Relaxed surfaces of Gd3Si2O8Br (Pnma)

Miller indices refer to the conventional cell with roughly a = 7.0 Å, b = 18.2 Å, c = 6.3 Å. A slab's termination, or an adsorbate's site, needn't be the most stable one. Unless it was free, the lattice is the bulk crystal's, which may come from another functional.

A (011) slab (8 Br, 24 Gd, 64 O and 16 Si atoms), relaxed in r2SCAN:
112
Lattice="6.9728 0 0 0 19.1845 0 0 0 27.6993" pbc="T T F"
Br 3.749 2.821 7.81
Br 6.71 12.413 7.81
Gd 6.915 9.376 8.124
Gd 3.545 18.968 8.124
O 2.083 9.318 8.209
O 1.403 18.911 8.209
O 5.764 0.187 8.533
O 4.696 9.78 8.533
Si 3.353 9.077 9.168
Si 0.133 18.669 9.168
O 6.824 7.71 9.424
O 3.635 17.303 9.424
Gd 3.603 5.247 9.749
O 3.503 7.52 9.689
Gd 6.857 14.839 9.749
O 6.957 17.112 9.689
O 5.793 4.415 9.994
O 4.666 14.007 9.994
O 1.51 4.819 10.059
O 1.976 14.412 10.059
Gd 5.518 2.029 10.168
Gd 4.941 11.621 10.168
O 3.668 0.497 10.354
O 6.791 10.089 10.354
O 0.27 0.383 10.579
O 3.216 9.976 10.579
Si 6.811 8.464 10.839
Si 3.649 18.057 10.839
Si 0.179 4.546 10.912
Si 3.308 14.138 10.912
O 3.735 3.063 11.251
O 6.724 12.655 11.251
O 0.225 2.954 11.488
O 3.261 12.546 11.488
Gd 1.999 1.529 11.644
Gd 1.487 11.121 11.644
O 5.594 8.088 11.818
O 1.157 8.406 11.794
O 4.866 17.68 11.818
O 2.329 17.998 11.794
O 3.612 5.561 11.961
O 6.847 15.153 11.961
Gd 3.38 7.83 12.139
Gd 0.106 17.422 12.139
O 0.055 5.403 12.31
O 3.432 14.995 12.31
Si 3.648 4.053 12.58
Si 6.811 13.645 12.58
O 2.32 3.489 13.347
O 1.166 13.081 13.347
O 4.836 3.824 13.641
Gd 6.878 7.23 13.646
O 5.624 13.416 13.641
Gd 3.581 16.822 13.646
Br 0.314 0.695 13.836
Br 3.173 10.287 13.836
Br 3.8 0.699 13.867
Br 6.659 10.291 13.867
Gd 0.095 3.756 14.057
O 2.137 7.162 14.062
Gd 3.392 13.348 14.057
O 1.349 16.754 14.062
O 4.653 7.497 14.355
O 5.806 17.089 14.355
Si 3.325 6.933 15.123
Si 0.162 16.526 15.123
O 6.919 5.584 15.393
O 3.541 15.176 15.393
Gd 3.593 3.156 15.564
Gd 6.866 12.749 15.564
O 3.36 5.425 15.742
O 0.126 15.017 15.742
O 5.816 2.581 15.909
O 1.379 2.898 15.884
O 4.643 12.173 15.909
O 2.107 12.49 15.884
Gd 4.974 9.458 16.059
Gd 5.485 19.05 16.059
O 6.748 8.032 16.215
O 3.712 17.625 16.215
O 3.238 7.924 16.451
O 0.249 17.516 16.451
Si 6.795 6.44 16.79
Si 3.665 16.032 16.79
Si 0.163 2.522 16.863
Si 3.324 12.114 16.863
O 3.757 1.011 17.124
O 6.703 10.603 17.124
O 0.181 0.897 17.349
O 3.305 10.489 17.349
Gd 1.455 8.958 17.535
Gd 2.032 18.55 17.535
O 5.463 6.167 17.643
O 4.997 15.759 17.643
O 1.18 6.572 17.709
O 2.306 16.164 17.709
O 3.47 3.466 18.014
Gd 3.37 5.739 17.954
O 0.016 13.058 18.014
Gd 0.116 15.332 17.954
O 0.149 3.276 18.279
O 3.337 12.868 18.279
Si 3.62 1.909 18.534
Si 6.839 11.501 18.534
O 2.278 1.207 19.17
O 1.209 10.799 19.17
O 4.89 1.668 19.493
O 5.569 11.26 19.493
Gd 0.059 1.611 19.578
Gd 3.428 11.203 19.578
Br 3.224 8.165 19.893
Br 0.263 17.757 19.893

A (010) slab (4 Br, 12 Gd, 32 O and 8 Si atoms), relaxed in r2SCAN:
56
Lattice="6.2701 0 0 0 6.9728 0 0 0 33.5109" pbc="T T F"
Br 1.596 1.659 7.058
Gd 5.215 1.617 8.125
O 4.941 3.426 9.139
O 4.433 6.873 9.136
O 0.138 1.208 10.065
O 2.881 2.193 10.367
Si 3.9 3.472 10.434
O 2.85 4.703 10.383
O 0.329 5.682 10.423
Si 5.48 6.836 10.42
Gd 2.372 6.918 10.568
Gd 0.833 3.477 10.656
O 4.944 3.467 11.685
O 4.494 6.914 11.693
O 1.808 0.138 12.761
O 1.305 3.57 12.821
Gd 3.929 0.129 13.846
O 5.955 1.389 13.918
Gd 5.447 3.611 13.851
O 3.418 4.887 13.941
Si 0.765 0.19 14.002
Si 2.362 3.671 14.041
O 3.311 2.363 14.331
O 6.105 5.841 14.308
O 1.72 0.267 15.368
O 1.413 3.742 15.407
Br 4.756 0.48 16.748
Gd 0.813 5.552 16.745
Gd 2.322 2.066 16.77
Br 4.65 3.966 16.766
O 1.723 0.255 18.108
O 1.415 3.753 18.147
O 3.301 2.355 19.207
O 6.095 5.85 19.183
Si 0.774 0.185 19.474
Si 2.371 3.677 19.512
O 5.988 1.401 19.574
O 3.451 4.876 19.596
Gd 3.959 0.125 19.664
Gd 5.477 3.616 19.668
O 1.83 0.084 20.694
O 1.327 3.626 20.754
O 4.912 3.43 21.822
O 4.462 6.956 21.83
Gd 0.763 3.435 22.946
Gd 2.303 6.966 22.859
O 0.286 1.219 23.132
O 2.806 2.199 23.091
Si 3.926 3.352 23.094
O 0.254 5.682 23.15
Si 5.506 6.961 23.081
O 2.998 4.698 23.45
O 4.973 3.388 24.378
O 4.464 6.916 24.375
Gd 4.192 5.106 25.389
Br 1.542 5.145 26.458

A (120) slab (8 Br, 24 Gd, 64 O and 16 Si atoms), relaxed in r2SCAN with the first 42 atoms held:
112
Lattice="6.2701 0 0 0 22.8737 0 0 0 26.5471" pbc="T T F"
O 0.31 13.257 11.154
Gd 0.803 20.723 11.401
O 1.708 3.977 11.541
Si 3.895 20.537 11.475
Gd 5.467 9.423 11.578
Si 2.375 9.303 11.739
Gd 5.46 17.224 11.651
Si 5.51 14.078 12.045
Gd 2.325 6.158 12.133
Gd 2.332 13.958 12.206
O 4.843 19.405 12.243
Si 0.76 2.844 12.309
Gd 3.938 2.658 12.383
O 1.427 8.271 12.637
O 3.445 10.124 12.629
O 2.956 21.104 12.698
O 4.459 13.154 12.856
O 0.179 15.115 12.906
O 1.811 1.823 12.994
Br 1.583 18.225 12.953
O 0.31 22.013 13.217
O 5.96 3.494 13.33
O 4.459 0.81 13.553
Br 4.687 7.282 13.594
O 6.092 10.392 13.641
O 1.811 12.353 13.691
O 3.314 4.403 13.849
O 2.825 15.383 13.918
O 4.843 17.236 13.91
Si 5.51 22.663 14.238
Gd 2.332 22.849 14.164
O 1.427 6.102 14.304
Gd 3.938 11.548 14.342
Gd 3.945 19.349 14.414
Si 0.76 11.429 14.502
Si 3.895 16.203 14.808
Gd 0.81 8.283 14.896
Gd 0.803 16.084 14.969
O 4.563 21.53 15.006
Gd 5.467 4.784 15.146
Si 2.375 4.97 15.072
O 5.96 12.249 15.393
Br 4.676 2.955 7.88
O 1.054 18.943 7.918
O 2.019 7.729 8.077
O 4.701 19.406 8.07
O 6.055 5.986 8.235
O 2.773 11.361 8.349
Gd 2.803 20.281 8.253
O 5.07 13.016 8.519
O 3.3 22.625 8.498
Si 5.943 18.538 8.676
O 1.353 1.84 8.836
O 5.334 16.962 8.835
Si 0.811 7.057 8.917
Gd 3.94 7.17 8.963
Gd 4.323 15.06 8.987
Si 3.958 11.987 9.237
Si 2.305 0.659 9.447
Gd 0.693 3.919 9.353
Gd 0.9 11.872 9.467
Gd 5.333 0.594 9.609
O 6.02 8.045 9.719
Br 1.798 15.983 9.832
O 1.733 6.061 9.926
O 4.974 10.935 9.982
O 1.174 22.446 9.998
O 3.054 12.995 10.21
O 6.239 18.84 10.268
O 2.817 19.966 10.412
O 3.353 1.294 10.553
O 4.949 21.561 10.795
Br 4.736 5.155 10.896
O 3.334 8.269 10.869
O 1.329 10.238 10.939
O 6.039 2.268 11.11
O 4.592 15.143 11.166
O 0.231 0.365 15.437
O 1.678 10.364 15.381
O 4.941 15.269 15.608
O 2.936 17.238 15.678
Br 1.534 20.352 15.651
O 1.321 3.946 15.752
O 2.917 1.339 15.994
O 3.453 5.541 16.135
O 0.031 6.667 16.279
O 3.216 12.512 16.337
O 5.096 3.061 16.549
O 1.296 14.572 16.565
O 4.538 19.445 16.621
Br 4.472 9.524 16.715
O 0.25 17.462 16.828
Gd 0.937 2.039 16.938
Si 3.965 1.974 17.1
Gd 5.37 13.635 17.08
Gd 5.577 21.588 17.194
Si 2.313 13.52 17.31
Gd 1.948 10.447 17.56
Gd 2.33 18.337 17.584
Si 5.459 18.449 17.63
O 4.917 0.793 17.711
O 0.937 8.545 17.713
Si 0.328 6.969 17.872
O 2.97 2.882 18.049
O 1.2 12.491 18.028
O 3.497 14.146 18.198
Gd 3.467 5.226 18.294
O 0.216 19.52 18.312
O 1.569 6.101 18.477
O 4.251 17.778 18.47
O 5.216 6.564 18.63
Br 1.594 22.552 18.667

A (101) slab (12 Br, 36 Gd, 96 O and 24 Si atoms), relaxed in r2SCAN with the first 56 atoms held:
168
Lattice="9.3773 0 0 0 18.1309 0 0 0 28.3225" pbc="T T F"
Gd 7.157 10.672 12.352
Gd 7.157 16.525 12.352
Gd 2.635 1.606 12.502
Gd 2.635 7.459 12.502
Gd 5.153 4.533 12.597
O 1.949 12.23 12.725
Br 6.418 13.598 12.737
O 1.949 14.966 12.725
O 2.138 9.637 12.757
O 2.138 17.559 12.757
O 6.957 0.572 12.873
O 6.957 8.494 12.873
O 4.868 10.757 13.013
O 4.868 16.439 13.013
O 7.008 3.165 13.058
O 7.008 5.9 13.058
O 0.258 2.096 13.26
Br 2.331 4.533 13.278
O 0.258 6.97 13.26
O 4.708 2.096 13.526
O 4.708 6.97 13.526
O 9.142 10.757 13.474
Si 1.377 10.865 13.485
Si 1.377 16.332 13.485
O 9.142 16.439 13.474
Si 6.313 1.799 13.707
Si 6.313 7.266 13.707
Gd 8.758 4.533 13.801
Gd 2.604 13.598 14.521
Si 5.049 10.865 14.615
Si 5.049 16.332 14.615
O 2.22 1.692 14.848
Si 0.608 1.799 14.838
Si 0.608 7.266 14.838
O 2.22 7.374 14.848
O 6.654 11.161 14.796
O 6.654 16.035 14.796
Br 9.031 13.598 15.044
O 1.727 11.161 15.062
O 1.727 16.035 15.062
O 6.494 1.692 15.309
O 6.494 7.374 15.309
O 4.354 12.23 15.265
O 4.354 14.966 15.265
O 4.405 9.637 15.449
O 4.405 17.559 15.449
O 9.224 0.572 15.566
O 0.035 3.165 15.597
Br 4.944 4.533 15.586
O 0.035 5.9 15.597
O 9.224 8.494 15.566
Gd 6.209 13.598 15.726
Gd 8.727 10.672 15.821
Gd 8.727 16.525 15.821
Gd 4.205 1.606 15.97
Gd 4.205 7.459 15.97
Br 7.042 4.533 6.677
Br 1.34 13.598 7.55
Gd 1.91 10.625 7.929
Gd 1.91 16.572 7.929
O 1.777 0.587 8.111
Gd 6.836 1.569 8.064
Gd 6.836 7.496 8.064
O 1.777 8.479 8.111
O 6.153 9.413 8.077
O 6.153 17.783 8.077
Gd 0.167 4.533 8.202
O 6.217 12.096 8.166
O 6.217 15.1 8.166
O 9.151 10.599 8.381
O 9.151 16.598 8.381
O 1.92 3.24 8.527
O 1.92 5.825 8.527
O 8.989 2.212 8.603
O 4.77 2.437 8.605
O 4.77 6.629 8.605
O 8.989 6.853 8.603
O 3.945 10.711 8.771
Si 5.596 10.766 8.79
Si 5.596 16.43 8.79
O 3.945 16.485 8.771
Si 1.216 1.802 8.96
Si 1.216 7.263 8.96
Gd 3.733 4.533 9.07
Gd 6.79 13.598 9.554
Si 9.235 10.847 9.953
Si 9.235 16.349 9.953
O 1.497 11.163 10.143
O 1.497 16.034 10.143
Si 4.855 1.899 10.175
Si 4.855 7.166 10.175
O 6.487 1.742 10.257
O 6.487 7.323 10.257
Br 3.859 13.598 10.345
O 5.864 10.842 10.431
O 5.864 16.355 10.431
O 1.253 1.695 10.587
O 1.253 7.371 10.587
O 8.57 12.215 10.584
O 8.57 14.982 10.584
O 4.018 0.672 10.797
Br 8.605 4.533 10.805
O 4.018 8.393 10.797
O 8.63 9.626 10.839
O 8.63 17.57 10.839
O 4.258 3.22 10.955
O 4.258 5.845 10.955
Gd 1.034 13.598 10.995
Gd 3.62 10.644 11.127
Gd 3.62 16.553 11.127
Gd 8.452 1.55 11.396
Gd 8.452 7.515 11.396
Gd 2.91 10.615 16.927
Gd 2.91 16.581 16.927
Gd 7.742 1.578 17.195
Gd 7.742 7.487 17.195
Gd 0.95 4.533 17.328
O 7.104 12.286 17.368
O 7.104 14.911 17.368
O 2.732 0.561 17.483
O 2.732 8.505 17.483
O 7.344 9.738 17.525
Br 2.757 13.598 17.517
O 7.344 17.459 17.525
O 2.792 3.149 17.738
O 2.792 5.916 17.738
O 0.731 10.76 17.735
O 0.731 16.437 17.735
O 5.497 1.776 17.891
O 5.497 7.289 17.891
Br 7.502 4.533 17.977
O 4.875 10.807 18.065
Si 6.507 10.965 18.147
Si 6.507 16.232 18.147
O 4.875 16.389 18.065
O 0.487 2.097 18.179
O 0.487 6.969 18.179
Si 2.126 1.782 18.369
Si 2.126 7.284 18.369
Gd 4.572 4.533 18.769
Gd 7.629 13.598 19.252
Si 0.769 10.868 19.362
Si 0.769 16.329 19.362
Si 5.766 1.701 19.532
Si 5.766 7.365 19.532
O 7.417 1.646 19.551
O 7.417 7.42 19.551
O 2.373 11.278 19.719
O 6.592 11.502 19.717
O 6.592 15.694 19.717
O 2.373 15.918 19.719
O 0.065 12.306 19.795
O 0.065 14.89 19.795
O 2.211 1.533 19.941
O 2.211 7.532 19.941
Gd 1.817 13.598 20.121
O 5.209 0.348 20.246
O 5.145 3.03 20.157
O 5.145 6.035 20.157
O 5.209 8.718 20.246
O 0.208 9.653 20.212
O 0.208 17.543 20.212
Gd 4.526 10.635 20.259
Gd 4.526 16.561 20.259
Gd 0.074 1.558 20.393
Gd 0.074 7.507 20.393
Br 0.645 4.533 20.766
Br 4.32 13.598 21.646

A (100) slab (8 Br, 24 Gd, 64 O and 16 Si atoms), relaxed in r2SCAN with the first 46 atoms held:
112
Lattice="6.2701 0 0 0 18.1309 0 0 0 28.7173" pbc="T T F"
Br 1.583 4.533 12.211
Si 3.895 1.799 12.449
O 4.843 3.165 12.367
O 4.843 5.9 12.367
Si 3.895 7.266 12.449
O 4.946 0.572 12.528
Gd 0.803 1.606 12.504
Gd 0.803 7.459 12.504
O 4.946 8.494 12.528
O 1.324 9.637 12.703
Gd 5.467 10.672 12.727
Gd 5.467 16.525 12.727
O 1.324 17.559 12.703
Si 2.375 10.865 12.782
Si 2.375 16.332 12.782
O 1.427 12.23 12.864
O 1.427 14.966 12.864
Br 4.687 13.598 13.02
O 2.956 2.096 13.764
O 2.956 6.97 13.764
O 3.445 10.757 13.988
O 3.445 16.439 13.988
Gd 3.945 4.533 14.055
O 0.31 1.692 14.729
O 0.31 7.374 14.729
Gd 0.81 13.598 14.663
O 6.092 11.161 14.953
O 6.092 16.035 14.953
Br 1.552 4.533 15.697
Si 5.51 1.799 15.935
O 4.563 3.165 15.853
O 4.563 5.9 15.853
Si 5.51 7.266 15.935
O 4.459 0.572 16.015
Gd 2.332 1.606 15.99
Gd 2.332 7.459 15.99
O 4.459 8.494 16.015
O 1.811 9.637 16.189
Gd 3.938 10.672 16.214
Gd 3.938 16.525 16.214
O 1.811 17.559 16.189
Si 0.76 10.865 16.268
Si 0.76 16.332 16.268
O 1.708 12.23 16.35
O 1.708 14.966 16.35
Br 4.718 13.598 16.507
Br 3.561 13.598 7.144
O 0.376 1.554 7.848
O 0.376 7.512 7.848
Gd 0.761 13.598 7.896
O 6.052 11.564 8.121
O 6.052 15.632 8.121
Br 1.453 4.533 8.63
O 4.42 0.409 8.923
O 4.42 8.656 8.923
Si 5.508 1.674 8.961
O 4.441 2.927 9.045
O 4.441 6.138 9.045
Si 5.508 7.392 8.961
O 1.847 9.807 9.041
O 1.847 17.39 9.041
Gd 2.251 1.663 9.065
Gd 2.251 7.402 9.065
Gd 3.973 10.694 9.272
Si 0.763 10.964 9.316
Si 0.763 16.232 9.316
Gd 3.973 16.502 9.272
O 1.709 12.313 9.544
O 1.709 14.883 9.544
O 0.184 1.859 10.322
O 0.184 7.206 10.322
Gd 5.301 4.533 10.351
O 5.95 10.768 10.504
O 5.95 16.429 10.504
O 2.808 1.605 11.266
O 2.808 7.46 11.266
Gd 2.377 13.598 11.301
O 3.334 11.186 11.46
O 3.334 16.011 11.46
O 0.199 2.12 17.257
O 0.199 6.945 17.257
Gd 5.512 4.533 17.417
O 5.943 10.671 17.451
O 5.943 16.526 17.451
O 2.815 1.702 18.213
O 2.815 7.363 18.213
O 3.319 10.924 18.396
Gd 2.166 13.598 18.366
O 3.319 16.272 18.396
O 4.844 3.248 19.173
O 4.844 5.818 19.173
Gd 0.838 1.629 19.445
Si 3.898 1.899 19.402
Si 3.898 7.167 19.402
Gd 0.838 7.437 19.445
O 4.982 0.741 19.676
O 4.982 8.324 19.676
Gd 5.386 10.728 19.652
O 1.306 11.993 19.672
O 1.306 15.204 19.672
Gd 5.386 16.468 19.652
O 1.285 9.475 19.794
Si 2.373 10.739 19.756
Si 2.373 16.457 19.756
O 1.285 17.722 19.794
Br 4.588 13.598 20.087
O 2.917 2.499 20.596
O 2.917 6.567 20.596
Gd 3.896 4.533 20.821
O 3.511 10.619 20.869
O 3.511 16.577 20.869
Br 0.426 4.533 21.573

A (110) slab (8 Br, 24 Gd, 64 O and 16 Si atoms), relaxed in r2SCAN with the first 46 atoms held:
112
Lattice="6.2701 0 0 0 19.4255 0 0 0 28.9184" pbc="T T F"
Si 3.895 5.374 12.031
Gd 0.803 5.213 12.151
O 0.31 11.396 12.158
Si 0.76 15.206 12.342
Gd 3.938 15.006 12.36
O 3.314 1.386 12.512
O 4.946 4.257 12.546
Gd 3.945 8.502 12.548
O 1.811 14.032 12.708
O 4.459 12.902 12.956
O 1.324 3.252 13.119
Gd 2.325 18.433 13.116
O 2.956 6.123 13.152
Si 5.51 11.728 13.323
Gd 2.332 11.928 13.304
Gd 5.467 2.295 13.513
O 5.96 15.538 13.506
Si 2.375 2.135 13.633
O 4.563 10.424 13.736
Br 1.552 9.091 14.081
O 1.427 0.889 14.2
O 0.31 6.092 14.198
O 3.314 16.262 14.262
O 3.445 2.668 14.72
O 4.563 7.871 14.718
O 0.179 11.923 14.657
Br 4.687 19.094 14.837
O 1.427 17.762 15.182
Si 5.51 6.625 15.285
Gd 2.332 6.465 15.405
O 2.825 12.647 15.412
Gd 5.467 16.258 15.614
Si 2.375 16.457 15.596
O 6.092 2.637 15.766
O 4.459 5.508 15.8
Gd 5.46 9.753 15.802
O 1.324 15.284 15.962
O 4.946 14.153 16.21
Gd 0.81 0.259 16.37
O 1.811 4.503 16.373
O 0.179 7.374 16.406
Si 3.895 12.98 16.577
Gd 0.803 13.179 16.558
Gd 3.938 3.547 16.767
O 3.445 16.79 16.76
Si 0.76 3.386 16.887
O 0.471 3.789 7.73
O 3.444 13.691 7.909
Br 4.635 16.807 8.248
O 4.392 5.286 8.304
Si 5.511 4.1 8.703
O 1.372 15.386 8.745
Gd 2.344 3.924 8.928
O 2.733 10.258 8.898
Si 2.346 14.09 9.007
O 4.504 2.885 9.131
Gd 5.277 13.9 9.079
O 1.212 12.915 9.314
O 6.108 0.086 9.351
Gd 5.26 6.992 9.427
O 5.021 11.563 9.632
O 1.952 1.906 9.763
Gd 0.701 17.11 9.831
O 0.069 4.896 9.939
Si 3.899 10.438 9.969
Gd 0.923 10.906 10.033
Gd 4.119 0.961 10.288
Br 1.648 7.683 10.272
O 4.795 9.037 10.281
O 3.347 14.338 10.313
Si 0.858 0.837 10.356
O 2.838 4.829 10.942
O 1.839 19.053 10.918
O 6.037 15.027 11.038
O 3.056 10.575 11.419
O 6.083 1.482 11.458
O 4.872 6.617 11.536
Br 4.781 17.88 11.718
O 1.673 16.532 11.948
O 4.808 11.653 16.971
Br 1.646 10.306 17.2
O 1.736 2.143 17.382
O 2.947 7.279 17.461
O 6.191 17.611 17.499
O 2.902 13.158 17.88
O 5.973 3.931 17.977
O 4.974 9.132 18
Br 4.783 1.077 18.647
Gd 0.984 7.799 18.63
Si 3.993 7.923 18.562
O 0.212 13.848 18.605
O 1.66 19.148 18.638
Gd 4.059 17.28 18.885
Si 0.764 17.747 18.949
O 3.204 3.864 18.979
Gd 3.836 11.075 19.087
O 5.087 6.854 19.155
O 1.886 16.622 19.286
Gd 2.124 1.768 19.491
O 2.973 8.674 19.568
O 4.347 15.271 19.604
O 1.369 5.875 19.787
Gd 2.142 14.286 19.839
Si 5.481 14.095 19.912
Gd 5.479 4.836 19.99
O 5.868 17.927 20.02
Si 2.376 4.66 20.215
O 4.507 12.8 20.173
O 1.257 3.474 20.614
Br 1.5 11.379 20.67
O 0.309 14.494 21.01
O 3.606 4.971 21.189

A (001) slab (8 Br, 24 Gd, 64 O and 16 Si atoms), relaxed in r2SCAN:
112
Lattice="6.9728 0 0 0 18.1309 0 0 0 31.0866" pbc="T T F"
Br 3.704 4.533 7.654
Gd 3.545 1.765 8.909
Gd 3.545 7.301 8.909
O 1.405 1.769 8.99
O 1.405 7.296 8.99
O 5.768 2.321 9.149
O 5.768 6.745 9.149
Si 0.136 1.843 9.976
Si 0.136 7.222 9.976
Gd 5.534 4.533 10.129
Br 6.665 13.598 10.628
O 3.626 0.634 10.683
O 3.626 8.432 10.683
O 3.679 3.185 10.777
O 3.679 5.881 10.777
O 6.949 0.545 10.963
O 0.267 3.158 11.017
O 0.267 5.907 11.017
O 6.949 8.52 10.963
Gd 1.996 4.533 11.715
Gd 6.862 10.675 11.73
Gd 6.862 16.522 11.73
Si 3.646 1.81 11.773
Si 3.646 7.255 11.773
O 1.988 10.939 12.147
O 1.988 16.258 12.147
O 4.679 11.334 12.226
O 4.679 15.862 12.226
O 2.316 2.103 12.669
O 2.316 6.962 12.669
O 4.863 1.788 12.813
O 4.863 7.277 12.813
Si 3.318 10.924 13.051
Gd 4.953 13.598 13.141
Si 3.318 16.273 13.051
Gd 0.098 1.614 13.211
Gd 0.098 7.451 13.211
O 6.851 9.639 13.719
O 6.851 17.557 13.719
O 6.742 12.23 13.839
O 6.742 14.967 13.839
Br 0.263 4.533 13.998
Br 3.768 4.533 14.071
O 3.426 9.65 14.098
O 3.26 12.242 14.104
O 3.26 14.954 14.104
O 3.426 17.547 14.098
Gd 1.497 13.598 14.667
Gd 3.589 1.589 14.837
Gd 3.589 7.476 14.837
Si 6.813 10.871 14.786
Si 6.813 16.325 14.786
O 1.353 1.672 15.229
O 1.353 7.394 15.229
O 5.814 2.05 15.377
O 5.814 7.016 15.377
O 1.159 11.116 15.711
O 1.159 16.081 15.711
O 5.62 10.737 15.859
O 5.62 16.46 15.859
Si 0.16 1.806 16.303
Si 0.16 7.259 16.303
Gd 3.384 10.655 16.252
Gd 3.384 16.541 16.252
Gd 5.476 4.533 16.422
O 3.547 0.584 16.991
O 3.713 3.177 16.985
O 3.713 5.889 16.985
O 3.547 8.481 16.991
Br 3.205 13.598 17.018
Br 6.709 13.598 17.09
O 0.231 3.164 17.249
O 0.231 5.901 17.249
O 0.122 0.574 17.369
O 0.122 8.492 17.369
Gd 2.02 4.533 17.948
Gd 6.875 10.68 17.877
Gd 6.875 16.517 17.877
Si 3.655 1.858 18.038
Si 3.655 7.207 18.038
O 2.11 10.853 18.275
O 2.11 16.343 18.275
O 4.657 11.169 18.419
O 4.657 16.028 18.419
O 4.985 1.873 18.941
O 2.294 2.268 18.863
O 2.294 6.797 18.863
O 4.985 7.193 18.941
Si 3.327 10.876 19.315
Si 3.327 16.32 19.315
Gd 0.111 1.609 19.358
Gd 0.111 7.456 19.358
Gd 4.977 13.598 19.373
O 0.024 9.611 20.125
O 6.705 12.224 20.071
O 6.705 14.972 20.071
O 0.024 17.585 20.125
O 3.294 12.25 20.311
O 3.294 14.946 20.311
O 3.346 9.699 20.405
O 3.346 17.497 20.405
Br 0.308 4.533 20.46
Gd 1.439 13.598 20.96
Si 6.837 10.908 21.112
Si 6.837 16.288 21.112
O 1.205 11.386 21.94
O 1.205 15.81 21.94
O 5.568 10.834 22.098
O 5.568 16.362 22.098
Gd 3.428 10.83 22.179
Gd 3.428 16.366 22.179
Br 3.269 13.598 23.435
